Relaxed structures from a DFT study of the aqueous cleavage of the B-N bond of B(OH)2-NHB(NH2)2 (a cluster model of boron nitride) by H3PO4; 3 further explicit waters

They can include metastable forms and fragments. Learned potentials proposed many of the starting structures.

The reactants' complex (2 B, 16 H, 3 N, 9 O and 1 P atoms, singlet), relaxed in B3LYP-D4 in a continuum of water:
31
pbc="F F F"
N 0.205 2.345 1.247
B -1.194 1.71 1.2
N -2.107 2.082 2.187
N -1.417 0.796 0.134
B -2.602 0.053 -0.21
O -2.627 -0.841 -1.246
O -3.748 0.253 0.531
O 1.685 0.816 -1.909
P 2.728 0.445 -0.747
O 1.999 0.412 0.584
O 3.236 -1.035 -1.095
O 3.886 1.377 -0.87
O 0.672 -1.683 1.612
O -0.151 -1.118 -2.364
O 1.227 -2.807 -0.76
H 0.426 2.778 2.15
H 0.956 1.629 1.021
H -1.892 2.749 2.921
H -3.051 1.711 2.215
H -0.614 0.61 -0.462
H -1.758 -0.954 -1.702
H -4.486 -0.295 0.226
H 0.979 0.133 -2.078
H 0.292 3.083 0.536
H 2.548 -1.747 -0.981
H 1.178 -0.891 1.287
H 1.186 -2.024 2.359
H -0.143 -1.391 -3.295
H 0.292 -1.85 -1.865
H 0.968 -2.575 0.173
H 1.33 -3.769 -0.8

The products' complex (2 B, 16 H, 3 N, 9 O and 1 P atoms, singlet), relaxed in B3LYP-D4 in a continuum of water:
31
pbc="F F F"
N -2.014 0.021 -1.091
B -1.438 -1.402 -1.126
N -1.817 -2.269 -0.088
N -0.562 -1.706 -2.18
B 2.083 -0.877 -0.611
O 2.564 -0.301 -1.748
O 2.367 -2.194 -0.382
O 1.34 -0.173 0.331
P 0.923 1.393 0.34
O 1.258 1.984 -1.001
O -0.513 1.435 0.788
O 1.882 2.034 1.42
O 1.382 1.229 3.863
O -1.067 0.247 3.162
O -0.555 1.556 -3.033
H -3.035 0.032 -0.992
H -1.747 0.573 -1.929
H -1.477 -3.222 -0.018
H -2.442 -1.997 0.663
H -0.304 -1.034 -2.895
H 2.267 0.634 -1.795
H 1.994 -2.526 0.448
H -1.81 0.709 3.579
H -0.101 -2.605 -2.269
H -1.605 0.552 -0.283
H 1.963 0.499 4.128
H 1.716 1.73 2.373
H 0.486 0.822 3.743
H -0.958 0.674 2.275
H 0.105 1.771 -2.329
H -0.883 2.413 -3.342

An intermediate (2 B, 16 H, 3 N, 9 O and 1 P atoms, singlet), relaxed in B3LYP-D4 in a continuum of water:
31
pbc="F F F"
N -0.787 -1.271 1.897
B -1.347 -1.341 0.462
N -1.555 -2.641 -0.072
N -1.503 -0.125 -0.204
B -1.103 1.258 0.282
O -1.559 1.417 1.666
O -1.578 2.318 -0.618
O 1.295 0.087 -1.651
P 1.669 1.122 -0.518
O 0.423 1.434 0.335
O 2.816 0.669 0.324
O 2.065 2.421 -1.314
O 2.053 -1.588 1.625
O 1.312 -2.427 -0.907
O -0.01 3.565 -2.358
H -1.182 -1.977 2.528
H 0.25 -1.401 1.893
H -2.044 -2.767 -0.955
H -1.596 -3.465 0.521
H -1.775 -0.178 -1.182
H -1.182 2.215 2.061
H -2.541 2.305 -0.706
H 1.274 -0.888 -1.368
H -0.984 -0.327 2.276
H -0.68 3.11 -1.773
H 2.686 -1.927 2.275
H 2.437 -0.747 1.263
H 0.374 -2.671 -0.755
H 1.671 -2.319 0.005
H -0.188 3.245 -3.256
H 1.287 2.893 -1.775

An intermediate (2 B, 16 H, 3 N, 9 O and 1 P atoms, singlet), relaxed in B3LYP-D4 in a continuum of water:
31
pbc="F F F"
N 2.041 -1.325 -0.679
B 0.874 -1.148 -1.475
N 0.902 -0.876 -2.851
N -0.479 -1.242 -0.788
B -1.214 0.13 -0.263
O -2.535 -0.248 0.206
O -1.185 1.134 -1.297
O -0.799 0.476 3.357
P 0.139 0.04 2.168
O -0.425 0.669 0.853
O 0.318 -1.434 2.062
O 1.438 0.857 2.479
O -3.217 -0.332 2.821
O 2.721 1.324 0.31
O 1.004 2.78 -1.253
H 1.964 -1.74 0.247
H 2.932 -1.522 -1.127
H 1.766 -0.795 -3.377
H 0.068 -0.694 -3.398
H -1.147 -1.701 -1.416
H -3.158 -0.435 -0.509
H -1.668 0.887 -2.097
H -1.751 0.137 3.252
H 0.214 2.191 -1.347
H -0.407 -1.842 0.044
H -3.075 -0.361 1.839
H -3.386 -1.25 3.085
H 2.586 0.432 -0.088
H 1.993 1.084 1.639
H 2.142 1.907 -0.245
H 1.343 2.897 -2.153
